Relaxed structures: Pm-3m TmMg(100) on Fm-3m Ca(100)

10 cells of TmMg(100) on 9 of Ca(100), with [03-1] along [011]; the film is strained by −0.3% and −0.3% in the plane and +0.4% along its normal. The learned potential PET-MAD placed the film on the substrate, for up to three pairs of terminations. DFT then relaxed up to 6 Å on each side of the interface, with the rest of the substrate held and the rest of the film rigid, and the same atoms of each slab alone.

The interface (45 Ca, 40 Mg and 40 Tm atoms), relaxed in r2SCAN+rVV10:
125
Lattice="11.7839 0 0 0 11.7839 0 0 0 40.96" pbc="T T F"
Ca 3.927 3.919 6.702
Ca 7.855 3.919 6.702
Ca 11.783 3.919 6.702
Ca 3.927 7.847 6.702
Ca 7.855 7.847 6.702
Ca 11.783 7.847 6.702
Ca 3.927 11.775 6.702
Ca 7.855 11.775 6.702
Ca 11.783 11.775 6.702
Ca 1.961 1.96 9.386
Ca 5.889 1.96 9.386
Ca 9.817 1.96 9.386
Ca 1.961 5.888 9.386
Ca 5.889 5.888 9.386
Ca 9.817 5.888 9.386
Ca 1.961 9.816 9.386
Ca 5.889 9.816 9.386
Ca 9.817 9.816 9.386
Ca 0 0 12.146
Ca 3.928 0 12.146
Ca 7.856 0 12.146
Ca 0 3.928 12.146
Ca 3.928 3.928 12.146
Ca 7.856 3.928 12.146
Ca 0 7.856 12.146
Ca 3.928 7.856 12.146
Ca 7.856 7.856 12.146
Ca 1.738 1.922 14.831
Ca 5.939 5.667 14.832
Ca 9.781 6.112 14.83
Ca 2.183 9.863 14.831
Ca 5.638 1.706 15.055
Ca 9.562 2.211 15.055
Ca 6.143 9.567 15.055
Ca 10.066 10.071 15.054
Ca 1.967 5.891 15.199
Ca 7.851 11.776 17.935
Ca 11.658 0.819 17.983
Ca 3.203 3.037 18.031
Ca 7.025 3.798 17.985
Ca 10.899 4.64 18.028
Ca 4.809 7.127 18.031
Ca 8.678 7.969 17.982
Ca 0.715 8.731 18.028
Ca 4.045 10.948 17.984
Tm 5.525 1.3 20.591
Tm 9.161 2.316 20.591
Tm 6.541 9.449 20.59
Tm 10.177 10.465 20.59
Tm 7.849 5.883 20.762
Tm 1.958 11.773 20.762
Tm 0.85 3.435 20.853
Tm 4.405 4.774 20.854
Tm 11.294 6.991 20.852
Tm 3.066 8.329 20.852
Mg 7.85 11.774 22.485
Mg 11.34 1.073 22.571
Mg 3.223 2.325 22.611
Mg 6.768 3.48 22.571
Mg 10.185 4.617 22.611
Mg 5.514 7.148 22.611
Mg 8.932 8.285 22.571
Mg 0.693 9.438 22.611
Mg 4.36 10.691 22.571
Mg 1.957 5.883 22.665
Tm 0.787 3.482 24.418
Tm 4.358 4.711 24.418
Tm 7.85 5.882 24.426
Tm 11.342 7.054 24.419
Tm 3.129 8.282 24.419
Tm 1.958 11.774 24.426
Tm 5.536 1.179 24.455
Tm 9.039 2.304 24.455
Tm 6.662 9.46 24.455
Tm 10.164 10.586 24.455
Mg 11.385 1.169 26.291
Mg 3.136 2.347 26.291
Mg 6.671 3.525 26.291
Mg 10.207 4.704 26.291
Mg 1.958 5.882 26.291
Mg 5.493 7.061 26.291
Mg 9.028 8.239 26.291
Mg 0.779 9.417 26.291
Mg 4.315 10.596 26.291
Mg 7.85 11.774 26.291
Tm 5.493 1.169 28.167
Tm 9.028 2.347 28.167
Tm 0.779 3.525 28.167
Tm 4.315 4.704 28.167
Tm 7.85 5.882 28.167
Tm 11.385 7.061 28.167
Tm 3.136 8.239 28.167
Tm 6.671 9.417 28.167
Tm 10.207 10.596 28.167
Tm 1.958 11.774 28.167
Mg 11.387 1.168 30.084
Mg 3.138 2.347 30.084
Mg 6.673 3.525 30.084
Mg 10.209 4.703 30.084
Mg 1.96 5.882 30.084
Mg 5.495 7.06 30.084
Mg 9.03 8.239 30.084
Mg 0.781 9.417 30.084
Mg 4.317 10.595 30.084
Mg 7.852 11.774 30.084
Tm 5.492 1.167 32.04
Tm 9.028 2.346 32.04
Tm 0.779 3.524 32.04
Tm 4.314 4.702 32.04
Tm 7.849 5.881 32.04
Tm 11.384 7.059 32.04
Tm 3.136 8.238 32.04
Tm 6.671 9.416 32.04
Tm 10.206 10.594 32.04
Tm 1.957 11.773 32.04
Mg 11.386 1.168 34.041
Mg 3.137 2.346 34.041
Mg 6.673 3.524 34.041
Mg 10.208 4.703 34.041
Mg 1.959 5.881 34.041
Mg 5.494 7.059 34.041
Mg 9.029 8.238 34.041
Mg 0.781 9.416 34.041
Mg 4.316 10.595 34.041
Mg 7.851 11.773 34.041

The strained slab of Pm-3m TmMg(100) alone (40 Mg and 40 Tm atoms), relaxed in r2SCAN+rVV10:
80
Lattice="11.7839 0 0 0 11.7839 0 0 0 26.88" pbc="T T F"
Tm 5.492 1.165 6.919
Tm 9.027 2.344 6.919
Tm 0.778 3.522 6.92
Tm 4.313 4.701 6.92
Tm 7.848 5.879 6.92
Tm 11.383 7.057 6.92
Tm 3.135 8.236 6.92
Tm 6.67 9.414 6.92
Tm 10.205 10.592 6.919
Tm 1.956 11.771 6.92
Mg 11.383 1.165 8.711
Mg 3.135 2.344 8.711
Mg 6.67 3.522 8.711
Mg 10.205 4.7 8.711
Mg 1.956 5.879 8.71
Mg 5.492 7.058 8.711
Mg 9.027 8.236 8.711
Mg 0.778 9.414 8.711
Mg 4.313 10.592 8.711
Mg 7.848 11.771 8.711
Tm 5.492 1.165 10.57
Tm 9.027 2.344 10.57
Tm 0.778 3.522 10.57
Tm 4.313 4.701 10.57
Tm 7.848 5.879 10.57
Tm 11.383 7.057 10.57
Tm 3.135 8.236 10.57
Tm 6.67 9.414 10.57
Tm 10.205 10.592 10.57
Tm 1.956 11.771 10.57
Mg 11.383 1.165 12.456
Mg 3.135 2.344 12.456
Mg 6.67 3.522 12.456
Mg 10.205 4.7 12.456
Mg 1.956 5.879 12.456
Mg 5.492 7.057 12.456
Mg 9.027 8.236 12.456
Mg 0.778 9.414 12.456
Mg 4.313 10.592 12.456
Mg 7.848 11.771 12.456
Tm 5.492 1.165 14.332
Tm 9.027 2.344 14.332
Tm 0.778 3.522 14.332
Tm 4.313 4.7 14.332
Tm 7.848 5.879 14.332
Tm 11.383 7.057 14.332
Tm 3.135 8.236 14.332
Tm 6.67 9.414 14.332
Tm 10.205 10.592 14.332
Tm 1.956 11.771 14.332
Mg 11.386 1.165 16.249
Mg 3.137 2.343 16.249
Mg 6.672 3.522 16.249
Mg 10.207 4.7 16.249
Mg 1.958 5.878 16.249
Mg 5.494 7.057 16.249
Mg 9.029 8.235 16.249
Mg 0.78 9.414 16.249
Mg 4.315 10.592 16.249
Mg 7.85 11.77 16.249
Tm 5.491 1.164 18.205
Tm 9.026 2.342 18.205
Tm 0.777 3.521 18.205
Tm 4.312 4.699 18.205
Tm 7.848 5.878 18.205
Tm 11.383 7.056 18.205
Tm 3.134 8.234 18.205
Tm 6.669 9.413 18.205
Tm 10.204 10.591 18.205
Tm 1.956 11.769 18.205
Mg 11.384 1.164 20.206
Mg 3.136 2.342 20.206
Mg 6.671 3.521 20.206
Mg 10.206 4.699 20.206
Mg 1.957 5.878 20.206
Mg 5.492 7.056 20.206
Mg 9.028 8.235 20.206
Mg 0.779 9.413 20.206
Mg 4.314 10.591 20.206
Mg 7.849 11.77 20.206

The interface (45 Ca, 40 Mg and 40 Tm atoms), relaxed in r2SCAN+rVV10:
125
Lattice="11.7839 0 0 0 11.7839 0 0 0 40.32" pbc="T T F"
Ca 3.927 3.919 6.651
Ca 7.855 3.919 6.651
Ca 11.783 3.919 6.651
Ca 3.927 7.847 6.651
Ca 7.855 7.847 6.651
Ca 11.783 7.847 6.651
Ca 3.927 11.775 6.651
Ca 7.855 11.775 6.651
Ca 11.783 11.775 6.651
Ca 1.961 1.96 9.335
Ca 5.889 1.96 9.335
Ca 9.817 1.96 9.335
Ca 1.961 5.888 9.335
Ca 5.889 5.888 9.335
Ca 9.817 5.888 9.335
Ca 1.961 9.816 9.335
Ca 5.889 9.816 9.335
Ca 9.817 9.816 9.335
Ca 0 0 12.095
Ca 3.928 0 12.095
Ca 7.856 0 12.095
Ca 0 3.928 12.095
Ca 3.928 3.928 12.095
Ca 7.856 3.928 12.095
Ca 0 7.856 12.095
Ca 3.928 7.856 12.095
Ca 7.856 7.856 12.095
Ca 9.861 1.721 14.794
Ca 1.895 2.219 14.805
Ca 6.15 5.941 14.8
Ca 5.654 9.762 14.801
Ca 10.116 5.629 15.01
Ca 2.244 6.185 15.014
Ca 9.56 9.541 15.006
Ca 1.688 10.096 15.009
Ca 5.882 1.966 15.219
Ca 0.011 7.872 17.921
Ca 2.896 0.743 18.043
Ca 8.902 3.225 18.03
Ca 0.897 4.145 17.976
Ca 4.666 4.992 18.047
Ca 8.06 6.998 17.958
Ca 3.741 8.762 17.97
Ca 7.143 10.771 18.034
Ca 10.912 11.606 17.956
Mg 10.491 5.542 20.103
Mg 2.348 6.584 20.106
Mg 9.46 9.173 20.102
Mg 1.301 10.212 20.105
Mg 0.007 1.979 20.27
Mg 5.906 7.88 20.271
Mg 8.367 0.855 20.365
Mg 3.447 3.116 20.369
Mg 7.045 4.447 20.368
Mg 4.774 11.313 20.369
Tm 5.907 1.988 22.14
Tm 1.113 4.392 22.132
Tm 8.311 6.776 22.142
Tm 0.01 7.876 22.06
Tm 3.496 8.982 22.135
Tm 10.689 11.361 22.141
Tm 2.346 0.739 22.151
Tm 9.462 3.231 22.156
Tm 4.66 5.543 22.15
Tm 7.153 10.214 22.153
Mg 8.291 0.817 23.968
Mg 0.013 1.986 23.981
Mg 3.515 3.155 23.964
Mg 7.073 4.374 23.967
Mg 10.613 5.558 24.019
Mg 2.331 6.693 24.015
Mg 5.902 7.879 23.981
Mg 9.477 9.061 24.021
Mg 1.195 10.196 24.018
Mg 4.736 11.382 23.964
Tm 2.369 0.807 25.841
Tm 5.904 1.986 25.841
Tm 9.439 3.164 25.841
Tm 1.19 4.343 25.841
Tm 4.726 5.521 25.841
Tm 8.261 6.699 25.841
Tm 0.012 7.878 25.841
Tm 3.547 9.056 25.841
Tm 7.082 10.235 25.841
Tm 10.617 11.413 25.841
Mg 8.261 0.807 27.716
Mg 0.012 1.986 27.716
Mg 3.547 3.164 27.716
Mg 7.082 4.343 27.716
Mg 10.617 5.521 27.716
Mg 2.369 6.699 27.716
Mg 5.904 7.878 27.716
Mg 9.439 9.056 27.716
Mg 1.19 10.235 27.716
Mg 4.726 11.413 27.716
Tm 2.364 0.807 29.664
Tm 5.899 1.985 29.664
Tm 9.434 3.164 29.664
Tm 1.185 4.342 29.664
Tm 4.721 5.521 29.664
Tm 8.256 6.699 29.664
Tm 0.007 7.878 29.664
Tm 3.542 9.056 29.664
Tm 7.077 10.234 29.664
Tm 10.613 11.413 29.664
Mg 8.261 0.809 31.603
Mg 0.012 1.988 31.603
Mg 3.548 3.166 31.603
Mg 7.083 4.345 31.603
Mg 10.618 5.523 31.603
Mg 2.369 6.701 31.603
Mg 5.904 7.88 31.603
Mg 9.44 9.058 31.603
Mg 1.191 10.237 31.603
Mg 4.726 11.415 31.603
Tm 2.367 0.807 33.491
Tm 5.902 1.985 33.491
Tm 9.438 3.163 33.491
Tm 1.189 4.342 33.491
Tm 4.724 5.52 33.491
Tm 8.259 6.698 33.491
Tm 0.011 7.877 33.491
Tm 3.546 9.055 33.491
Tm 7.081 10.234 33.491
Tm 10.616 11.412 33.491

The strained slab of Pm-3m TmMg(100) alone (40 Mg and 40 Tm atoms), relaxed in r2SCAN+rVV10:
80
Lattice="11.7839 0 0 0 11.7839 0 0 0 26.88" pbc="T T F"
Mg 8.264 0.808 6.808
Mg 0.015 1.987 6.808
Mg 3.551 3.166 6.808
Mg 7.086 4.344 6.808
Mg 10.62 5.521 6.808
Mg 2.373 6.7 6.807
Mg 5.908 7.879 6.808
Mg 9.441 9.058 6.808
Mg 1.194 10.237 6.808
Mg 4.729 11.414 6.808
Tm 2.372 0.809 8.813
Tm 5.907 1.987 8.813
Tm 9.443 3.165 8.813
Tm 1.194 4.344 8.812
Tm 4.729 5.522 8.813
Tm 8.264 6.701 8.813
Tm 0.015 7.879 8.811
Tm 3.55 9.057 8.812
Tm 7.085 10.236 8.813
Tm 10.621 11.414 8.812
Mg 8.264 0.809 10.693
Mg 0.015 1.987 10.693
Mg 3.55 3.166 10.693
Mg 7.086 4.344 10.693
Mg 10.621 5.522 10.693
Mg 2.372 6.701 10.693
Mg 5.907 7.879 10.693
Mg 9.443 9.057 10.693
Mg 1.194 10.236 10.693
Mg 4.729 11.414 10.693
Tm 2.372 0.809 12.555
Tm 5.907 1.987 12.555
Tm 9.442 3.166 12.555
Tm 1.194 4.344 12.555
Tm 4.729 5.522 12.555
Tm 8.264 6.701 12.555
Tm 0.015 7.879 12.555
Tm 3.55 9.058 12.555
Tm 7.085 10.236 12.555
Tm 10.621 11.414 12.555
Mg 8.264 0.809 14.431
Mg 0.015 1.987 14.431
Mg 3.55 3.166 14.431
Mg 7.085 4.344 14.431
Mg 10.621 5.522 14.431
Mg 2.372 6.701 14.431
Mg 5.907 7.879 14.431
Mg 9.442 9.058 14.431
Mg 1.194 10.236 14.431
Mg 4.729 11.414 14.431
Tm 2.367 0.809 16.378
Tm 5.902 1.987 16.378
Tm 9.437 3.165 16.378
Tm 1.188 4.344 16.378
Tm 4.724 5.522 16.378
Tm 8.259 6.701 16.378
Tm 0.01 7.879 16.378
Tm 3.545 9.057 16.378
Tm 7.08 10.236 16.378
Tm 10.616 11.414 16.378
Mg 8.264 0.811 18.318
Mg 0.016 1.989 18.318
Mg 3.551 3.168 18.318
Mg 7.086 4.346 18.318
Mg 10.621 5.524 18.318
Mg 2.372 6.703 18.318
Mg 5.907 7.881 18.318
Mg 9.443 9.06 18.318
Mg 1.194 10.238 18.318
Mg 4.729 11.416 18.318
Tm 2.37 0.808 20.206
Tm 5.906 1.986 20.206
Tm 9.441 3.165 20.206
Tm 1.192 4.343 20.206
Tm 4.727 5.522 20.206
Tm 8.262 6.7 20.206
Tm 0.014 7.878 20.206
Tm 3.549 9.057 20.206
Tm 7.084 10.235 20.206
Tm 10.619 11.414 20.206
